Relaxed structures: Ir(111) on CaTiO3(001) (orthorhombic perovskite structure)

The metal film is strained to fit the substrate, and the learned potential PET-MAD placed it. DFT then relaxed the substrate's upper half and the film's two nearest planes, with the rest of the film rigid.

The substrate's slab alone (24 Ca, 72 O and 24 Ti atoms), relaxed in r2SCAN+rVV10:
120
Lattice="5.4347 7.6078 0 -10.8694 7.6078 0 0 0 29.7448" pbc="T T F"
O -0.917 3.744 5.5
O -6.352 7.666 5.5
O -0.917 7.666 5.5
O 4.517 7.666 5.5
O -6.352 11.352 5.5
O -0.917 11.352 5.5
O -2.886 5.705 5.979
O 2.549 5.705 5.979
O -2.886 13.313 5.979
Ca -5.246 5.705 6.199
Ca 0.188 5.705 6.199
Ca -5.246 13.313 6.199
Ca 0.227 1.901 6.401
Ti -2.404 3.855 6.432
Ti -7.839 7.555 6.432
Ti -2.404 7.555 6.432
Ti 3.031 7.555 6.432
O -8.278 9.509 6.447
Ca -5.208 9.509 6.401
O -2.844 9.509 6.447
Ca 0.227 9.509 6.401
O 2.591 9.509 6.447
Ti -7.839 11.463 6.432
Ti -2.404 11.463 6.432
O -4.314 3.99 7.495
O 1.121 3.99 7.495
O -9.749 7.42 7.495
O -4.314 7.42 7.495
O 1.121 7.42 7.495
O -4.314 11.598 7.495
O -1.641 4.058 8.058
O -7.075 7.352 8.058
O -1.641 7.352 8.058
O 3.794 7.352 8.058
O -7.075 11.665 8.058
O -1.641 11.665 8.058
O -0.138 1.901 8.684
O -5.572 9.509 8.684
O -0.138 9.509 8.684
Ca -2.463 1.901 9.133
Ti -5.295 3.789 9.054
Ti 0.14 3.789 9.054
Ca -2.866 5.705 9.132
Ca 2.568 5.705 9.132
Ti -10.73 7.622 9.054
Ti -5.295 7.622 9.054
Ti 0.14 7.622 9.054
Ca -7.897 9.509 9.133
Ca -2.463 9.509 9.133
Ti -5.295 11.397 9.054
Ca -2.866 13.313 9.132
O -5.307 5.705 9.452
O 0.127 5.705 9.452
O -5.307 13.313 9.452
O -3.856 3.496 10.22
O 1.579 3.496 10.22
O -9.291 7.916 10.22
O -3.856 7.916 10.22
O 1.579 7.916 10.22
O -3.856 11.104 10.22
O -1.129 3.501 10.691
O -6.564 7.91 10.692
O -1.129 7.91 10.691
O 4.305 7.909 10.691
O -6.564 11.109 10.691
O -1.129 11.109 10.691
O -8.033 5.705 11.432
O -2.599 5.705 11.432
O 2.836 5.705 11.432
Ca 0.255 1.901 11.76
Ti -2.58 3.791 11.841
Ca -5.58 5.705 11.75
Ca -0.146 5.705 11.75
Ti -8.015 7.62 11.841
Ti -2.58 7.62 11.841
Ti 2.855 7.62 11.841
Ca -5.18 9.509 11.76
Ca 0.255 9.509 11.76
Ti -8.015 11.399 11.841
Ti -2.58 11.399 11.841
Ca -5.58 13.313 11.75
O -8.293 9.509 12.206
O -2.859 9.509 12.206
O 2.576 9.509 12.206
O -4.364 4.057 12.832
O 1.071 4.057 12.832
O -9.799 7.354 12.832
O -4.364 7.354 12.832
O 1.071 7.353 12.832
O -4.364 11.665 12.832
O -1.608 3.993 13.403
O -7.042 7.418 13.403
O -1.608 7.418 13.403
O 3.827 7.418 13.403
O -7.042 11.601 13.403
O -1.607 11.601 13.403
O -0.132 1.901 14.44
O -5.567 9.509 14.44
O -0.132 9.509 14.44
Ca -2.498 1.901 14.491
Ti -5.128 3.856 14.458
Ti 0.307 3.856 14.458
Ti -10.563 7.555 14.458
Ti -5.128 7.555 14.458
Ti 0.307 7.555 14.458
Ca -7.932 9.509 14.491
Ca -2.498 9.509 14.491
Ti -5.128 11.463 14.458
Ca -7.97 5.705 14.703
Ca -2.535 5.705 14.703
Ca 2.9 5.705 14.703
O -5.608 5.705 14.914
O -0.173 5.705 14.914
O -5.608 13.313 14.914
O -3.643 3.743 15.393
O 1.791 3.743 15.393
O -9.078 7.668 15.393
O -3.643 7.668 15.393
O 1.791 7.667 15.393
O -3.643 11.351 15.393

The strained film alone (80 Ir atoms), relaxed in r2SCAN+rVV10:
80
Lattice="5.4347 7.6078 0 -10.8694 7.6078 0 0 0 29.7448" pbc="T T F"
Ir -0.591 1.811 17.693
Ir 1.855 2.953 17.693
Ir -2.765 3.333 17.693
Ir -0.319 4.474 17.693
Ir -4.939 4.855 17.693
Ir 2.127 5.615 17.693
Ir -2.493 5.996 17.693
Ir -7.112 6.376 17.693
Ir 4.572 6.756 17.693
Ir -0.047 7.137 17.693
Ir -4.667 7.517 17.693
Ir -9.286 7.898 17.693
Ir 2.398 8.278 17.693
Ir -2.221 8.658 17.693
Ir -6.841 9.039 17.693
Ir 0.224 9.8 17.693
Ir -4.395 10.18 17.693
Ir -1.949 11.321 17.693
Ir -6.569 11.702 17.693
Ir -4.123 12.843 17.693
Ir 0.949 1.696 19.888
Ir -1.225 3.218 19.888
Ir 1.221 4.359 19.888
Ir -3.399 4.739 19.888
Ir 3.667 5.5 19.888
Ir -0.953 5.88 19.888
Ir -5.572 6.261 19.888
Ir 1.493 7.022 19.888
Ir -3.127 7.402 19.888
Ir -7.746 7.782 19.888
Ir 3.938 8.163 19.888
Ir -0.681 8.543 19.888
Ir -5.301 8.924 19.888
Ir 1.764 9.684 19.888
Ir -2.855 10.065 19.888
Ir -7.475 10.445 19.888
Ir -0.41 11.206 19.888
Ir -5.029 11.586 19.888
Ir -2.583 12.727 19.888
Ir -4.757 14.249 19.888
Ir 0.043 0.438 22.082
Ir -2.131 1.959 22.082
Ir 0.315 3.1 22.082
Ir -4.305 3.481 22.082
Ir 2.76 4.241 22.082
Ir -1.859 4.622 22.082
Ir -6.479 5.002 22.082
Ir 0.587 5.763 22.082
Ir -4.033 6.143 22.082
Ir -8.652 6.524 22.082
Ir 3.032 6.904 22.082
Ir -1.587 7.284 22.082
Ir -6.207 7.665 22.082
Ir 0.858 8.426 22.082
Ir -3.761 8.806 22.082
Ir -8.381 9.186 22.082
Ir -1.316 9.947 22.082
Ir -5.935 10.328 22.082
Ir -3.49 11.469 22.082
Ir -5.663 12.99 22.082
Ir -0.591 1.832 24.296
Ir 1.854 2.973 24.296
Ir -2.765 3.354 24.296
Ir -0.319 4.495 24.296
Ir -4.939 4.875 24.296
Ir 2.126 5.636 24.296
Ir -2.493 6.016 24.296
Ir -7.113 6.397 24.296
Ir 4.572 6.777 24.296
Ir -0.048 7.158 24.296
Ir -4.667 7.538 24.296
Ir -9.287 7.918 24.296
Ir 2.398 8.299 24.296
Ir -2.221 8.679 24.296
Ir -6.841 9.06 24.296
Ir 0.224 9.82 24.296
Ir -4.395 10.201 24.296
Ir -1.95 11.342 24.296
Ir -6.569 11.722 24.296
Ir -4.124 12.864 24.296
